Relaxed point defects in HfZr3O8 (P-1)

Each is one defect in a periodic cell, named by the atoms that it adds and removes. Nearby atoms may have rearranged, and its site needn't be the most stable one. Unless it was free, the lattice is the bulk crystal's, which may come from another functional.

One Hf vacancy (Hf7O64Zr24, charge -4), loosely relaxed in r2SCAN:
95
Lattice="1.7818 10.4933 -0.0009 -9.3969 5.286 0.0016 -0.8749 -5.2375 10.4302" pbc="T T T"
Zr -3.355 3.734 0.222
Zr -2.455 8.981 0.236
Zr -7.595 8.903 0.28
Zr -6.734 14.28 0.258
O -6.883 7.072 0.702
O -6.031 12.244 0.794
O -2.631 1.81 0.873
O -1.724 7.059 0.893
O -0.436 -0.029 1.141
O 0.062 2.869 1.218
O -4.919 2.748 1.332
O -4.467 5.396 1.265
O 0.683 5.38 1.307
O -3.608 10.641 1.272
O 1.102 7.927 1.37
O -4.03 8 1.353
O -7.328 4.224 1.73
O -2.173 4.46 1.728
O -6.421 9.699 1.78
O -1.327 9.702 1.769
Hf -3.816 1.134 2.384
Hf -2.915 6.327 2.404
Hf -7.158 11.628 2.378
Zr -0.399 4.108 2.811
Zr -5.712 4.284 2.814
Zr -4.69 9.414 2.832
Zr 0.517 9.469 2.799
O -5.414 11.379 3.439
O -2.12 0.86 3.468
O -6.186 6.099 3.51
O -1.174 6.062 3.467
O -4.471 2.533 3.86
O -3.527 7.782 3.858
O -3.107 10.417 3.94
O -8.205 10.472 3.929
O -7.78 13.039 3.852
O -3.877 5.17 3.965
O -8.773 7.935 3.992
O -9.293 5.125 4.092
O -1.699 3.431 4.29
O -0.738 8.682 4.318
O -6.766 3.493 4.407
O -5.83 8.767 4.394
Zr -0.838 1.54 4.947
Zr 0.022 6.79 4.95
Zr -6.032 1.571 4.985
Zr -5.14 6.787 4.967
Zr -3.348 3.743 5.415
Zr -8.515 3.792 5.448
Zr -7.634 8.99 5.399
Zr -2.437 8.994 5.426
O -7.785 1.818 6.048
O -2.603 1.824 6.098
O -6.881 7.086 6.094
O -1.706 7.065 6.078
O -5.363 0.147 6.472
O -4.477 5.386 6.503
O 0.643 5.353 6.46
O -0.699 -2.487 6.555
O -0.233 0.139 6.569
O -4.949 2.775 6.568
O 0.199 2.756 6.623
O -3.998 8.044 6.587
O -3.018 -0.796 6.935
O -2.136 4.44 6.956
O -7.294 4.455 6.979
O -6.407 9.695 6.961
Zr -8.942 1.125 7.592
Zr -3.787 1.123 7.606
Zr -8.05 6.392 7.627
Zr -2.873 6.372 7.615
Hf -5.556 4.195 8.04
Hf -4.689 9.434 8.033
Hf -1.313 -1.088 8.067
Hf -0.425 4.17 8.065
O -7.166 0.864 8.605
O -2.074 0.802 8.725
O -6.278 6.104 8.656
O -1.157 6.055 8.705
O -9.586 2.561 9.043
O -4.901 -0.114 9.143
O -4.415 2.553 9.067
O -8.711 7.799 9.105
O -3.554 7.777 9.078
O -8.215 10.418 9.112
O -9.157 5.155 9.2
O -3.991 5.155 9.171
O -2.548 -1.807 9.496
O -6.708 3.535 9.547
O -5.857 8.732 9.532
O -1.609 3.444 9.557
Zr -0.856 1.51 10.243
Zr -6.072 1.573 10.226
Zr -5.135 6.817 10.218
Zr -1.7 -3.722 10.295

One Hf vacancy (Hf7O64Zr24, charge -3, atomic moments summing to 0.9 μB), loosely relaxed in r2SCAN:
95
Lattice="1.7818 10.4933 -0.0009 -9.3969 5.286 0.0016 -0.8749 -5.2375 10.4302" pbc="T T T"
Zr -3.341 3.73 0.201
Zr -2.455 8.975 0.236
Zr -7.6 8.909 0.288
Zr -6.738 14.276 0.251
O -6.888 7.067 0.719
O -6.036 12.23 0.776
O -2.63 1.809 0.869
O -1.733 7.054 0.895
O -0.416 -0.029 1.143
O 0.055 2.876 1.221
O -4.476 5.361 1.237
O -4.924 2.722 1.316
O 0.677 5.381 1.31
O -3.608 10.628 1.269
O 1.103 7.926 1.367
O -4.037 7.988 1.364
O -2.196 4.465 1.734
O -7.37 4.177 1.81
O -6.428 9.695 1.8
O -1.315 9.693 1.766
Hf -3.801 1.107 2.378
Hf -2.94 6.338 2.388
Hf -7.157 11.632 2.377
Zr -5.688 4.129 2.746
Zr -0.421 4.121 2.805
Zr -4.687 9.42 2.831
Zr 0.536 9.467 2.799
O -5.939 6.142 3.369
O -5.406 11.395 3.432
O -2.114 0.852 3.472
O -1.219 6.063 3.486
O -4.471 2.523 3.842
O -4.01 5.2 3.946
O -3.523 7.793 3.877
O -3.106 10.419 3.941
O -8.223 10.481 3.927
O -7.777 13.043 3.852
O -8.792 7.945 3.987
O -9.274 5.136 4.091
O -1.737 3.448 4.281
O -0.728 8.69 4.319
O -6.732 3.535 4.427
O -5.839 8.764 4.405
Zr -0.847 1.541 4.945
Zr 0.013 6.796 4.949
Zr -6.032 1.569 4.994
Zr -5.088 6.873 5.099
Zr -3.352 3.732 5.437
Zr -8.514 3.791 5.447
Zr -7.656 9.007 5.393
Zr -2.416 9.012 5.421
O -7.788 1.81 6.035
O -6.905 7.041 6.016
O -2.612 1.839 6.097
O -1.714 7.076 6.088
O -5.366 0.146 6.473
O -4.463 5.395 6.511
O 0.637 5.355 6.46
O -0.699 -2.488 6.556
O -0.239 0.141 6.562
O -4.949 2.779 6.575
O 0.209 2.753 6.625
O -4.012 8.047 6.582
O -3.012 -0.786 6.935
O -7.308 4.446 6.997
O -2.135 4.437 6.958
O -6.421 9.669 6.973
Zr -8.949 1.128 7.59
Zr -3.791 1.12 7.62
Zr -8.063 6.387 7.629
Zr -2.849 6.366 7.638
Hf -4.697 9.446 8.043
Hf -1.306 -1.085 8.062
Hf -5.567 4.191 8.05
Hf -0.418 4.165 8.07
O -7.169 0.87 8.6
O -6.267 6.13 8.616
O -2.073 0.804 8.725
O -1.149 6.048 8.715
O -9.58 2.563 9.046
O -4.897 -0.111 9.13
O -4.424 2.551 9.075
O -8.702 7.805 9.11
O -3.559 7.779 9.069
O -8.21 10.418 9.113
O -9.15 5.165 9.197
O -3.995 5.151 9.173
O -2.542 -1.806 9.49
O -1.61 3.44 9.556
O -6.707 3.547 9.567
O -5.84 8.754 9.572
Zr -0.858 1.511 10.245
Zr -6.079 1.57 10.228
Zr -5.142 6.801 10.207
Zr -1.689 -3.719 10.301

One Zr vacancy (Hf8O64Zr23, charge -4), loosely relaxed in r2SCAN:
95
Lattice="1.7818 10.4933 -0.0009 -9.3969 5.286 0.0016 -0.8749 -5.2375 10.4302" pbc="T T T"
Zr -3.337 3.743 0.212
Zr -7.629 9.043 0.221
Zr -2.457 8.983 0.201
Zr -6.752 14.232 0.176
O -2.597 1.823 0.886
O -6.895 7.074 0.853
O -1.71 7.075 0.897
O -5.995 12.342 0.902
O -0.228 0.127 1.247
O 0.205 2.747 1.334
O -4.453 5.411 1.256
O 0.676 5.406 1.339
O -4.045 8.005 1.348
O -3.568 10.651 1.284
O -4.878 2.78 1.368
O 1.099 7.989 1.398
O -7.316 4.479 1.74
O -2.144 4.477 1.716
O -1.258 9.716 1.735
O -6.421 9.732 1.756
Hf -3.769 1.121 2.397
Hf -8.054 6.372 2.375
Hf -2.897 6.365 2.388
Hf -7.166 11.64 2.41
Zr -5.587 4.184 2.816
Zr -4.674 9.436 2.824
Zr -0.424 4.155 2.851
Zr 0.467 9.419 2.853
O -6.295 6.137 3.39
O -5.41 11.376 3.443
O -2.064 0.835 3.492
O -1.196 6.077 3.502
O -8.683 7.791 3.828
O -3.516 7.782 3.846
O -4.436 2.514 3.859
O -9.087 5.195 3.907
O -3.993 5.151 3.924
O -7.806 13.035 3.884
O -8.246 10.421 3.981
O -3.084 10.418 3.952
O -1.656 3.447 4.301
O -6.75 3.49 4.338
O -0.724 8.691 4.358
O -5.823 8.783 4.351
Zr -6.034 1.568 5
Zr -5.194 6.816 5.013
Zr 0.033 6.758 5.021
Zr -0.809 1.521 5.089
Zr -3.352 3.738 5.437
Zr -8.503 3.805 5.495
Zr -7.593 8.901 5.51
Zr -2.457 8.98 5.451
O -6.879 7.071 5.922
O -7.81 1.76 6
O -2.629 1.812 6.073
O -1.722 7.057 6.09
O -0.448 -0.029 6.373
O -5.41 0.131 6.489
O 0.063 2.872 6.454
O -4.49 5.376 6.484
O 0.663 5.367 6.525
O -0.694 -2.544 6.591
O -4.929 2.764 6.552
O -4.043 8.016 6.576
O -2.158 4.441 6.942
O -3.095 -0.819 6.983
O -7.31 4.219 6.958
O -6.402 9.68 6.997
Zr -8.936 1.141 7.596
Zr -3.814 1.137 7.601
Zr -2.917 6.333 7.62
Hf -1.275 -1.023 8.017
Hf -0.403 4.115 8.028
Hf -5.698 4.279 8.039
Hf -4.687 9.418 8.052
O -2.11 0.83 8.687
O -7.181 0.856 8.664
O -1.166 6.035 8.694
O -6.196 6.071 8.736
O -4.481 2.544 9.084
O -9.575 2.56 9.075
O -3.545 7.794 9.081
O -8.231 10.459 9.144
O -4.908 -0.098 9.159
O -3.905 5.145 9.175
O -8.778 7.95 9.194
O -9.303 5.113 9.29
O -2.52 -1.813 9.516
O -1.699 3.426 9.48
O -6.761 3.489 9.601
O -5.833 8.764 9.59
Zr -1.755 -3.699 10.174
Zr -0.824 1.542 10.154
Zr -6.029 1.571 10.208
Zr -5.153 6.786 10.179

One Zr vacancy (Hf8O64Zr23, charge -3, atomic moments summing to 0.9 μB), loosely relaxed in r2SCAN:
95
Lattice="1.7818 10.4933 -0.0009 -9.3969 5.286 0.0016 -0.8749 -5.2375 10.4302" pbc="T T T"
Zr -3.316 3.762 0.206
Zr -7.628 9.04 0.219
Zr -2.46 8.972 0.224
Zr -6.774 14.25 0.169
O -6.9 7.064 0.84
O -6.018 12.293 0.825
O -2.606 1.835 0.897
O -1.718 7.089 0.897
O -0.235 0.128 1.247
O 0.204 2.744 1.336
O -4.456 5.409 1.256
O 0.669 5.407 1.332
O -3.554 10.658 1.294
O -4.898 2.783 1.359
O -4.047 8.008 1.352
O 1.111 7.985 1.4
O -2.138 4.487 1.717
O -1.256 9.711 1.738
O -7.332 4.453 1.752
O -6.438 9.72 1.777
Hf -3.745 1.113 2.422
Hf -8.061 6.374 2.375
Hf -2.901 6.363 2.403
Hf -7.18 11.633 2.413
Zr -5.597 4.197 2.826
Zr -0.417 4.158 2.848
Zr -4.687 9.432 2.834
Zr 0.475 9.413 2.86
O -6.297 6.144 3.384
O -5.399 11.402 3.402
O -2.056 0.827 3.501
O -1.196 6.08 3.504
O -4.44 2.517 3.848
O -8.677 7.794 3.83
O -9.082 5.194 3.91
O -3.988 5.153 3.909
O -3.526 7.78 3.855
O -7.8 13.041 3.888
O -8.239 10.431 3.978
O -3.089 10.415 3.954
O -1.649 3.448 4.297
O -6.734 3.51 4.375
O -0.725 8.688 4.358
O -5.821 8.795 4.373
Zr -6.042 1.554 4.989
Zr -5.202 6.812 5.017
Zr 0.029 6.759 5.023
Zr -0.798 1.523 5.096
Zr -3.339 3.734 5.416
Zr -8.506 3.801 5.491
Zr -7.597 8.905 5.517
Zr -2.458 8.975 5.451
O -6.886 7.065 5.938
O -7.814 1.747 5.983
O -2.629 1.81 6.069
O -1.732 7.052 6.095
O -0.431 -0.029 6.376
O -5.411 0.117 6.486
O -4.937 2.738 6.538
O 0.056 2.877 6.458
O -4.495 5.339 6.45
O 0.655 5.369 6.528
O -0.692 -2.544 6.588
O -4.051 8.004 6.587
O -2.181 4.444 6.95
O -3.085 -0.828 6.982
O -7.345 4.187 7.025
O -6.411 9.675 7.017
Zr -8.936 1.145 7.595
Zr -3.799 1.111 7.594
Zr -2.941 6.342 7.604
Hf -1.258 -1.026 8.016
Hf -5.67 4.131 7.97
Hf -0.424 4.129 8.022
Hf -4.685 9.425 8.051
O -5.937 6.113 8.586
O -2.104 0.823 8.691
O -7.174 0.872 8.657
O -1.21 6.037 8.713
O -4.483 2.537 9.063
O -9.574 2.564 9.075
O -3.537 7.807 9.099
O -8.25 10.469 9.143
O -4.907 -0.093 9.16
O -4.039 5.175 9.163
O -8.797 7.958 9.189
O -9.284 5.124 9.288
O -2.51 -1.805 9.52
O -1.735 3.441 9.473
O -6.731 3.533 9.619
O -5.839 8.763 9.602
Zr -1.766 -3.694 10.174
Zr -0.832 1.542 10.153
Zr -6.03 1.57 10.215
Zr -5.093 6.874 10.312

One interstitial Hf atom (Hf9O64Zr24, charge +4), loosely relaxed in r2SCAN:
97
Lattice="1.7818 10.4933 -0.0009 -9.3969 5.286 0.0016 -0.8749 -5.2375 10.4302" pbc="T T T"
Zr -3.349 3.798 0.217
Zr -7.608 9 0.23
Zr -2.387 9.085 0.227
Zr -7.046 13.783 0.261
O -1.843 7.053 0.832
O -2.646 1.877 0.91
O -6.764 7.06 0.926
O -6 12.261 0.962
O -0.07 0.115 1.153
O -4.467 5.443 1.247
O -4.93 2.808 1.332
O 0.65 5.314 1.265
O -3.568 10.699 1.29
O 0.267 2.699 1.425
O -3.994 8.087 1.352
O 0.948 7.847 1.489
O -7.281 4.546 1.582
O -2.172 4.479 1.733
O -1.236 9.767 1.739
O -6.446 9.689 1.773
Hf -3.814 1.161 2.427
Hf -2.914 6.368 2.439
Hf -7.225 11.527 2.513
Hf -8.116 6.418 2.586
Zr -0.464 4.138 2.832
Zr -5.59 4.204 2.808
Zr -4.709 9.452 2.85
Zr 0.401 9.414 2.906
O -2.068 0.862 3.476
O -6.366 6.104 3.49
O -1.188 6.106 3.456
O -5.483 11.326 3.527
O -4.455 2.568 3.857
O -9.145 5.197 3.919
O -4.021 5.193 3.928
O -3.566 7.795 3.866
O -3.101 10.452 3.94
O -7.819 13.034 3.942
O -8.72 7.809 3.958
O -8.28 10.411 3.96
O -6.806 3.483 4.283
O -1.637 3.491 4.372
O -5.889 8.714 4.362
O -0.752 8.71 4.364
Zr -6.025 1.587 4.975
Zr -0.932 1.567 5.039
Zr -5.155 6.814 5.006
Zr -0.048 6.772 4.998
Zr -8.492 3.772 5.431
Zr -3.381 3.783 5.429
Zr -2.516 9.005 5.412
Zr -7.603 8.993 5.474
O -7.745 1.89 6.089
O -2.657 1.86 6.062
O -6.879 7.094 6.113
O -1.746 7.089 6.093
O -5.439 0.145 6.49
O -0.262 0.096 6.457
O 0.632 5.35 6.486
O -4.492 5.409 6.505
O 0.2 2.734 6.631
O -4.98 2.802 6.557
O -4.063 8.028 6.57
O -0.699 -2.501 6.652
O -3.098 -0.753 6.899
O -2.187 4.444 6.984
O -7.282 4.471 6.951
O -6.369 9.76 6.95
Zr -8.981 1.151 7.442
Zr -3.847 1.166 7.544
Zr -8.058 6.322 7.597
Zr -2.913 6.388 7.61
Hf -1.428 -1.028 7.947
Hf -0.499 4.127 8.023
Hf -5.567 4.247 8.04
Hf -4.631 9.433 7.998
O -2.105 0.837 8.62
O -1.153 6.04 8.689
O -6.332 6.132 8.738
O -7.152 0.855 8.757
O -4.332 2.658 9.03
O -4.851 -0.024 9.141
O -9.237 4.997 9.129
O -3.586 7.852 9.083
O -8.21 10.204 9.136
O -3.997 5.228 9.187
O -8.787 7.594 9.15
O -9.386 2.14 9.329
O -2.421 -1.808 9.541
O -1.53 3.446 9.629
O -6.704 3.484 9.568
O -5.916 8.892 9.624
Zr -1.89 -3.724 10.242
Hf -8.351 0.342 10.234
Zr -1.044 1.378 10.226
Zr -5.702 1.739 10.236
Zr -5.093 6.828 10.247

One interstitial Hf atom (Hf9O64Zr24, charge +3, atomic moments summing to 0.9 μB), loosely relaxed in r2SCAN:
97
Lattice="1.7818 10.4933 -0.0009 -9.3969 5.286 0.0016 -0.8749 -5.2375 10.4302" pbc="T T T"
Zr -3.353 3.789 0.218
Zr -7.612 8.992 0.238
Zr -2.396 9.077 0.228
Zr -6.995 13.851 0.242
O -1.831 7.053 0.833
O -2.646 1.87 0.902
O -6.768 7.059 0.959
O -5.992 12.238 0.959
O -0.087 0.113 1.162
O -4.928 2.805 1.338
O 0.65 5.307 1.263
O -4.472 5.44 1.251
O -4.002 8.078 1.35
O -3.571 10.693 1.292
O 0.252 2.694 1.422
O 0.935 7.847 1.491
O -7.275 4.543 1.653
O -2.175 4.476 1.733
O -1.242 9.761 1.741
O -6.449 9.683 1.78
Hf -3.81 1.155 2.423
Hf -2.912 6.37 2.429
Hf -7.22 11.545 2.486
Hf -8.095 6.411 2.575
Zr -0.461 4.138 2.829
Zr -5.588 4.204 2.821
Zr -4.708 9.452 2.848
Zr 0.424 9.403 2.878
O -2.065 0.864 3.468
O -6.36 6.102 3.524
O -1.192 6.104 3.455
O -5.481 11.328 3.526
O -4.451 2.559 3.862
O -9.142 5.195 3.926
O -4.01 5.194 3.934
O -8.717 7.81 3.946
O -3.56 7.796 3.864
O -8.278 10.414 3.949
O -3.099 10.448 3.942
O -7.807 13.032 3.944
O -6.794 3.483 4.307
O -1.638 3.486 4.366
O -5.884 8.719 4.364
O -0.739 8.715 4.359
Zr -6.027 1.582 4.979
Zr -0.929 1.561 5.026
Zr -5.146 6.819 5.013
Zr -0.043 6.776 4.988
Zr -8.492 3.769 5.436
Zr -3.377 3.779 5.432
Zr -2.501 9.005 5.411
Zr -7.608 8.997 5.464
O -7.748 1.883 6.092
O -2.654 1.852 6.063
O -6.877 7.101 6.115
O -1.743 7.089 6.091
O -5.427 0.145 6.491
O -0.262 0.1 6.461
O -4.498 5.407 6.506
O 0.629 5.352 6.465
O 0.193 2.739 6.601
O -4.975 2.801 6.563
O -4.055 8.033 6.569
O -0.697 -2.5 6.659
O -3.09 -0.755 6.907
O -6.374 9.751 6.947
O -2.188 4.445 6.977
O -7.288 4.472 6.956
Zr -8.984 1.141 7.461
Zr -3.839 1.166 7.555
Zr -8.063 6.341 7.598
Zr -2.918 6.385 7.611
Hf -1.419 -1.022 7.962
Hf -0.492 4.121 8.022
Hf -5.573 4.247 8.042
Hf -4.637 9.437 8.005
O -2.1 0.84 8.635
O -7.156 0.843 8.747
O -1.177 6.039 8.691
O -6.334 6.132 8.729
O -4.351 2.65 9.037
O -4.852 -0.028 9.145
O -9.227 5.011 9.136
O -8.807 7.63 9.105
O -3.579 7.85 9.083
O -8.25 10.256 9.08
O -4.007 5.222 9.187
O -9.38 2.161 9.333
O -2.423 -1.812 9.54
O -6.713 3.485 9.57
O -1.557 3.453 9.614
O -5.901 8.872 9.613
Zr -1.881 -3.733 10.231
Zr -1.006 1.408 10.233
Zr -5.738 1.727 10.235
Hf -8.392 0.3 10.252
Zr -5.111 6.83 10.254

One interstitial Zr atom (Hf8O64Zr25, charge +4), loosely relaxed in r2SCAN:
97
Lattice="1.7818 10.4933 -0.0009 -9.3969 5.286 0.0016 -0.8749 -5.2375 10.4302" pbc="T T T"
Zr -3.35 3.794 0.216
Zr -7.608 9.005 0.229
Zr -2.386 9.087 0.227
Zr -7.056 13.789 0.264
O -1.849 7.047 0.825
O -2.647 1.872 0.907
O -6.757 7.074 0.938
O -6.004 12.267 0.961
O -0.089 0.105 1.171
O -4.474 5.443 1.245
O -4.931 2.807 1.333
O 0.647 5.311 1.265
O -3.569 10.7 1.289
O 0.268 2.694 1.422
O -3.992 8.09 1.352
O 0.941 7.843 1.487
O -7.289 4.535 1.602
O -2.178 4.476 1.737
O -1.24 9.764 1.743
O -6.443 9.695 1.771
Hf -3.814 1.16 2.426
Hf -2.914 6.368 2.439
Hf -7.225 11.528 2.511
Hf -8.12 6.417 2.592
Zr -0.466 4.138 2.831
Zr -5.585 4.201 2.813
Zr -4.708 9.454 2.85
Zr 0.402 9.417 2.904
O -2.068 0.864 3.477
O -6.367 6.103 3.491
O -1.188 6.107 3.451
O -5.484 11.327 3.526
O -4.453 2.567 3.858
O -9.146 5.2 3.926
O -4.021 5.194 3.928
O -3.566 7.795 3.865
O -3.101 10.452 3.94
O -7.818 13.037 3.937
O -8.721 7.81 3.957
O -8.28 10.412 3.96
O -6.803 3.484 4.288
O -1.636 3.493 4.375
O -5.89 8.715 4.362
O -0.75 8.71 4.364
Zr -6.024 1.586 4.975
Zr -0.932 1.566 5.041
Zr -5.155 6.814 5.006
Zr -0.047 6.773 4.995
Zr -8.492 3.772 5.431
Zr -3.381 3.782 5.43
Zr -2.511 9.003 5.41
Zr -7.603 8.994 5.475
O -7.747 1.888 6.086
O -2.658 1.858 6.061
O -6.88 7.094 6.112
O -1.747 7.084 6.089
O -5.434 0.142 6.487
O -0.262 0.096 6.461
O 0.631 5.35 6.486
O -4.494 5.408 6.504
O -0.701 -2.501 6.643
O 0.199 2.734 6.63
O -4.98 2.8 6.556
O -4.062 8.027 6.568
O -3.096 -0.759 6.902
O -2.189 4.442 6.986
O -7.284 4.469 6.952
O -6.37 9.759 6.954
Zr -8.983 1.155 7.441
Zr -3.843 1.162 7.544
Zr -8.059 6.323 7.598
Zr -2.913 6.387 7.609
Hf -1.424 -1.035 7.952
Hf -0.501 4.127 8.022
Hf -5.567 4.246 8.039
Hf -4.627 9.431 7.993
O -2.102 0.834 8.618
O -7.138 0.866 8.741
O -1.154 6.042 8.687
O -6.333 6.128 8.738
O -4.326 2.66 9.027
O -4.849 -0.024 9.141
O -9.235 5.004 9.13
O -8.787 7.599 9.149
O -3.582 7.851 9.082
O -8.222 10.212 9.139
O -3.996 5.227 9.186
O -9.394 2.165 9.312
O -2.423 -1.807 9.545
O -1.529 3.447 9.631
O -6.701 3.483 9.569
O -5.909 8.873 9.616
Zr -1.886 -3.726 10.242
Zr -8.331 0.336 10.24
Zr -1.044 1.378 10.225
Zr -5.691 1.746 10.235
Zr -5.095 6.828 10.245

One interstitial Zr atom (Hf8O64Zr25, charge +3, atomic moments summing to 0.9 μB), loosely relaxed in r2SCAN:
97
Lattice="1.7818 10.4933 -0.0009 -9.3969 5.286 0.0016 -0.8749 -5.2375 10.4302" pbc="T T T"
Zr -3.355 3.787 0.217
Zr -7.611 8.996 0.241
Zr -2.395 9.078 0.228
Zr -6.993 13.86 0.243
O -1.832 7.05 0.831
O -2.648 1.865 0.898
O -6.757 7.085 0.987
O -5.998 12.242 0.951
O -0.105 0.103 1.177
O -4.481 5.44 1.249
O -4.93 2.803 1.339
O 0.647 5.308 1.265
O -3.999 8.08 1.349
O -3.571 10.693 1.291
O 0.25 2.692 1.419
O 0.944 7.85 1.483
O -7.288 4.526 1.675
O -2.181 4.474 1.736
O -1.245 9.757 1.744
O -6.446 9.694 1.778
Hf -3.81 1.154 2.422
Hf -2.914 6.369 2.428
Hf -7.219 11.547 2.485
Hf -8.097 6.41 2.579
Zr -0.464 4.139 2.829
Zr -5.586 4.2 2.826
Zr -4.708 9.453 2.847
Zr 0.425 9.407 2.877
O -2.066 0.864 3.469
O -6.362 6.098 3.528
O -1.192 6.105 3.452
O -5.479 11.331 3.523
O -4.45 2.558 3.863
O -9.145 5.197 3.933
O -4.009 5.194 3.934
O -8.718 7.81 3.946
O -3.562 7.795 3.862
O -8.278 10.415 3.948
O -3.1 10.448 3.94
O -7.807 13.035 3.938
O -6.79 3.483 4.314
O -1.637 3.487 4.368
O -5.885 8.719 4.363
O -0.739 8.715 4.358
Zr -6.026 1.58 4.98
Zr -0.929 1.56 5.029
Zr -5.147 6.819 5.013
Zr -0.043 6.777 4.986
Zr -8.493 3.77 5.436
Zr -3.378 3.777 5.432
Zr -2.497 9.003 5.409
Zr -7.609 8.997 5.464
O -7.752 1.879 6.085
O -2.655 1.85 6.062
O -6.878 7.101 6.115
O -1.744 7.085 6.087
O -5.423 0.141 6.487
O -0.262 0.099 6.466
O -4.5 5.405 6.505
O 0.628 5.352 6.464
O 0.192 2.738 6.605
O -4.976 2.798 6.563
O -4.055 8.032 6.567
O -0.699 -2.5 6.651
O -3.087 -0.761 6.911
O -2.191 4.443 6.978
O -7.29 4.469 6.957
O -6.378 9.749 6.95
Zr -8.983 1.144 7.459
Zr -3.837 1.161 7.555
Zr -8.063 6.34 7.6
Zr -2.919 6.385 7.609
Hf -1.413 -1.03 7.967
Hf -0.496 4.123 8.021
Hf -5.573 4.245 8.04
Hf -4.635 9.436 7.999
O -2.098 0.837 8.633
O -7.136 0.854 8.719
O -1.179 6.043 8.688
O -6.333 6.127 8.727
O -4.347 2.65 9.036
O -4.85 -0.03 9.146
O -9.225 5.019 9.139
O -8.799 7.634 9.113
O -3.577 7.848 9.082
O -8.264 10.261 9.085
O -4.006 5.22 9.185
O -9.389 2.187 9.314
O -2.426 -1.811 9.544
O -6.712 3.486 9.572
O -1.555 3.453 9.614
O -5.901 8.85 9.604
Zr -1.879 -3.734 10.23
Zr -1.006 1.408 10.231
Zr -5.733 1.733 10.233
Zr -5.11 6.826 10.25
Zr -8.371 0.308 10.258

O in place of one Hf atom (Hf7O65Zr24, charge -2), loosely relaxed in r2SCAN:
96
Lattice="1.7818 10.4933 -0.0009 -9.3969 5.286 0.0016 -0.8749 -5.2375 10.4302" pbc="T T T"
Zr -3.324 3.703 0.204
Zr -7.658 9.009 0.274
Zr -2.45 8.984 0.259
Zr -6.734 14.265 0.262
O -6.024 12.245 0.814
O -2.624 1.799 0.88
O -1.743 7.05 0.907
O -6.813 7.033 0.962
O -0.41 -0.029 1.156
O 0.11 2.87 1.227
O -4.453 5.35 1.22
O -4.92 2.718 1.329
O 0.672 5.385 1.305
O -3.608 10.624 1.283
O 1.104 7.927 1.381
O -4.044 7.979 1.357
O -7.305 4.236 1.739
O -2.196 4.447 1.749
O -6.425 9.711 1.76
O -1.315 9.689 1.781
Hf -3.802 1.101 2.396
Hf -2.933 6.325 2.407
O -7.122 6.943 2.418
Hf -7.163 11.636 2.393
Zr -5.655 4.128 2.741
Zr -0.429 4.113 2.83
Zr -4.696 9.42 2.829
Zr 0.536 9.467 2.815
O -6.048 6.288 3.108
O -2.117 0.849 3.479
O -1.222 6.052 3.499
O -5.422 11.381 3.456
O -4.474 2.515 3.855
O -3.522 7.781 3.871
O -3.116 10.41 3.947
O -8.229 10.476 3.93
O -7.777 13.039 3.873
O -4.098 5.2 3.962
O -8.824 7.959 4.021
O -9.279 5.136 4.107
O -1.754 3.448 4.29
O -0.734 8.682 4.332
O -6.738 3.554 4.406
O -5.851 8.742 4.387
Zr -0.86 1.54 4.961
Zr -6.035 1.565 5.004
Zr -5.103 6.848 5.047
Zr 0.009 6.793 4.966
Zr -3.381 3.745 5.434
Zr -7.655 9.006 5.399
Zr -2.431 8.993 5.419
Zr -8.513 3.789 5.453
O -6.906 7.019 6.001
O -7.765 1.822 6.08
O -2.621 1.833 6.092
O -1.727 7.068 6.094
O -5.373 0.131 6.485
O -4.491 5.384 6.521
O 0.641 5.356 6.473
O -4.059 8.009 6.548
O -0.696 -2.498 6.58
O -0.245 0.136 6.581
O -4.958 2.769 6.59
O 0.214 2.753 6.632
O -3.018 -0.803 6.941
O -7.317 4.441 7.007
O -2.147 4.427 6.962
O -6.409 9.683 6.966
Zr -8.947 1.119 7.607
Zr -3.771 1.106 7.592
Zr -2.87 6.342 7.631
Zr -8.064 6.39 7.622
Hf -4.705 9.418 8.044
Hf -1.312 -1.095 8.06
Hf -5.6 4.168 8.068
Hf -0.426 4.161 8.071
O -7.205 0.82 8.721
O -2.072 0.796 8.726
O -1.161 6.041 8.721
O -6.311 6.068 8.673
O -4.888 -0.119 9.13
O -9.55 2.55 9.089
O -4.43 2.519 9.089
O -8.717 7.796 9.112
O -3.559 7.77 9.063
O -8.219 10.41 9.122
O -4.021 5.127 9.183
O -9.155 5.163 9.208
O -2.525 -1.816 9.506
O -5.865 8.696 9.53
O -6.768 3.415 9.573
O -1.621 3.44 9.565
Zr -5.943 1.521 10.188
Zr -0.876 1.528 10.245
Zr -5.149 6.791 10.212
Zr -1.696 -3.741 10.302
